Relaxed surfaces of AgGaO2 (P63/mmc)

Miller indices refer to the conventional cell with roughly a = 3.0 Å, c = 12.3 Å. A slab's termination, or an adsorbate's site, needn't be the most stable one. Unless it was free, the lattice is the bulk crystal's, which may come from another functional.

A (10-10) slab (8 Ag, 8 Ga and 16 O atoms), relaxed in r2SCAN:
32
Lattice="2.9838 0 0 0 12.4182 0 0 0 23.8749" pbc="T T F"
O 0 7.201 7.222
Ag 0 9.314 7.175
O 0 11.426 7.222
Ga 1.492 6.427 8.091
Ga 1.492 12.2 8.091
O 0 0.984 8.831
O 0 5.225 8.831
Ag 0 3.105 8.881
Ag 1.492 9.314 9.822
O 1.492 7.219 9.851
O 1.492 11.409 9.851
Ga 0 0.04 10.639
Ga 0 6.169 10.639
O 1.492 1.006 11.492
Ag 1.492 3.105 11.478
O 1.492 5.204 11.492
O 0 7.215 12.383
Ag 0 9.314 12.396
O 0 11.413 12.383
Ga 1.492 6.249 13.236
Ga 1.492 12.378 13.236
O 0 1.01 14.024
O 0 5.2 14.024
Ag 0 3.105 14.053
O 1.492 7.193 15.044
Ag 1.492 9.314 14.994
O 1.492 11.434 15.044
Ga 0 0.218 15.783
Ga 0 5.991 15.783
O 1.492 0.992 16.653
Ag 1.492 3.105 16.7
O 1.492 5.217 16.653

A (21-30) slab (22 Ag, 22 Ga and 44 O atoms), relaxed in r2SCAN:
88
Lattice="7.8944 0 0 0 12.4182 0 0 0 24.818" pbc="T T F"
O 0.701 7.137 7.183
Ag 0.674 9.314 7.223
O 0.701 11.49 7.183
Ga 2.171 0.025 7.763
O 3.72 0.982 7.757
Ag 3.713 3.105 7.808
O 3.72 5.227 7.757
Ga 2.171 6.184 7.763
O 5.725 7.243 8.179
Ag 5.719 9.314 8.174
O 5.725 11.385 8.179
Ga 7.358 6.449 8.538
Ga 7.358 12.178 8.538
O 0.986 1.016 8.868
Ag 1.015 3.105 8.893
O 0.986 5.193 8.868
O 2.836 7.233 9.212
Ag 2.856 9.314 9.196
O 2.836 11.394 9.212
Ga 4.548 0.001 9.329
Ga 4.548 6.208 9.329
O 6.2 0.999 9.703
Ag 6.147 3.105 9.718
O 6.2 5.21 9.703
O 0.051 7.232 10.193
Ag 0.046 9.314 10.187
O 0.051 11.395 10.193
Ga 1.705 0.023 10.539
Ga 1.705 6.186 10.539
O 3.38 1 10.755
Ag 3.357 3.105 10.759
O 3.38 5.209 10.755
O 5.08 7.197 11.087
Ag 5.104 9.314 11.101
O 5.08 11.43 11.087
Ga 6.746 0.014 11.401
Ga 6.746 6.195 11.401
O 0.546 1.005 11.773
Ag 0.54 3.105 11.764
O 0.546 5.204 11.773
O 2.263 7.215 12.122
Ag 2.29 9.314 12.131
O 2.263 11.412 12.122
Ga 3.947 0 12.409
Ga 3.947 6.209 12.409
O 5.631 1.006 12.695
Ag 5.604 3.105 12.687
O 5.631 5.203 12.695
O 7.348 7.214 13.045
O 7.348 11.413 13.045
Ag 7.355 9.314 13.054
Ga 1.148 6.223 13.417
Ga 1.148 12.404 13.417
O 2.814 0.988 13.731
Ag 2.79 3.105 13.717
O 2.814 5.221 13.731
O 4.515 7.209 14.063
Ag 4.537 9.314 14.059
O 4.515 11.418 14.063
Ga 6.19 6.232 14.279
Ga 6.19 12.395 14.279
O 7.844 1.023 14.625
Ag 7.848 3.105 14.631
O 7.844 5.186 14.625
O 1.694 7.208 15.115
Ag 1.747 9.314 15.1
O 1.694 11.42 15.115
Ga 3.346 -0.001 15.489
Ga 3.346 6.21 15.489
O 5.058 1.024 15.606
Ag 5.039 3.105 15.622
O 5.058 5.185 15.606
O 6.908 7.225 15.95
Ag 6.879 9.314 15.925
O 6.908 11.402 15.95
Ga 0.536 0.24 16.279
Ga 0.536 5.969 16.279
O 2.169 1.034 16.639
Ag 2.175 3.105 16.644
O 2.169 5.176 16.639
Ag 4.182 9.314 17.01
Ga 5.724 6.234 17.055
O 4.175 7.191 17.061
O 4.175 11.436 17.061
Ga 5.724 12.394 17.055
O 7.193 0.928 17.635
Ag 7.221 3.105 17.595
O 7.193 5.281 17.635

A (20-21) slab (16 Ag, 16 Ga and 32 O atoms), relaxed in r2SCAN with the first 28 atoms held:
64
Lattice="2.9838 0 0 1.4919 24.9705 0 0 0 25.7517" pbc="T T F"
O 1.492 0.374 10.841
Ag 1.492 2.464 11.059
O 1.492 19.079 11.055
Ga 2.984 11.817 11.166
O 1.492 4.554 11.276
Ag 1.492 21.17 11.273
O 1.492 23.26 11.49
Ga 2.984 17.992 11.808
O 1.492 12.725 12.126
O 2.984 6.46 12.34
Ag 1.492 14.815 12.344
Ga 2.984 24.168 12.451
Ag 2.984 8.551 12.558
O 1.492 16.906 12.561
O 2.984 10.641 12.775
Ga 1.492 5.374 13.093
O 2.984 0.106 13.411
Ag 2.984 2.197 13.629
O 2.984 18.812 13.625
Ga 1.492 11.549 13.736
O 2.984 4.287 13.846
Ag 2.984 20.902 13.843
O 2.984 22.992 14.06
Ga 1.492 17.725 14.378
O 2.984 12.458 14.696
O 1.492 6.193 14.911
Ag 2.984 14.548 14.914
Ga 1.492 23.901 15.021
O 2.984 7.077 7.223
Ag 2.984 9.178 7.375
O 2.984 11.266 7.639
Ga 1.492 6.21 8.004
O 2.984 19.367 8.475
O 2.984 4.95 8.603
Ga 1.492 11.928 8.601
Ag 2.984 2.778 8.683
Ag 2.984 21.489 8.652
O 2.984 23.624 8.904
Ga 1.492 18.478 9.245
O 2.984 13.007 9.49
Ag 2.984 15.11 9.75
O 1.492 6.764 9.853
O 2.984 17.218 9.873
Ga 1.492 24.262 9.873
Ag 1.492 8.841 10.016
O 1.492 10.91 10.248
Ga 2.984 5.653 10.522
Ag 1.492 8.292 15.127
O 2.984 16.629 15.06
O 1.492 10.376 15.44
Ga 2.984 4.955 15.636
O 2.984 24.87 15.928
Ag 1.492 2 16.257
Ga 2.984 11.463 16.334
O 1.492 18.5 16.279
O 1.492 4.123 16.437
Ag 1.492 20.625 16.379
O 1.492 22.682 16.584
Ga 2.984 17.238 16.897
O 1.492 12.144 17.283
Ag 1.492 14.245 17.535
Ga 2.984 23.833 17.619
O 1.492 16.355 17.659
O 1.492 24.296 18.539

A (11-20) slab (14 Ag, 14 Ga and 28 O atoms), relaxed in r2SCAN:
56
Lattice="5.1681 0 0 0 12.4182 0 0 0 23.3515" pbc="T T F"
O 1.524 0.972 7.145
O 1.524 5.237 7.145
O 3.644 7.181 7.145
O 3.644 11.446 7.145
Ag 1.524 3.105 7.198
Ag 3.644 9.314 7.198
Ga 0 0 7.411
Ga 0 6.209 7.411
Ga 2.584 0 8.564
Ga 2.584 6.209 8.564
O 4.239 1.035 8.724
Ag 4.216 3.105 8.71
O 4.239 5.174 8.724
O 0.929 7.244 8.724
Ag 0.952 9.314 8.71
O 0.929 11.384 8.724
Ga 0 0 10.224
O 1.702 0.993 10.165
Ag 1.671 3.105 10.178
O 1.702 5.216 10.165
Ga 0 6.209 10.224
O 3.466 7.202 10.165
Ag 3.497 9.314 10.178
O 3.466 11.425 10.165
Ga 2.584 0 11.676
O 4.296 1.008 11.676
Ag 4.271 3.105 11.676
O 4.296 5.201 11.676
Ga 2.584 6.209 11.676
O 0.873 7.217 11.676
Ag 0.897 9.314 11.676
O 0.873 11.41 11.676
Ga 0 0 13.127
Ga 0 6.209 13.127
O 1.702 0.993 13.187
Ag 1.671 3.105 13.174
O 1.702 5.216 13.187
O 3.466 7.202 13.187
Ag 3.497 9.314 13.174
O 3.466 11.425 13.187
O 4.239 1.035 14.628
Ag 4.216 3.105 14.641
O 4.239 5.174 14.628
O 0.929 7.244 14.628
Ag 0.952 9.314 14.641
O 0.929 11.384 14.628
Ga 2.584 0 14.788
Ga 2.584 6.209 14.788
Ga 0 0 15.94
Ga 0 6.209 15.94
O 1.524 0.972 16.206
Ag 1.524 3.105 16.154
O 1.524 5.237 16.206
O 3.644 7.181 16.206
Ag 3.644 9.314 16.154
O 3.644 11.446 16.206
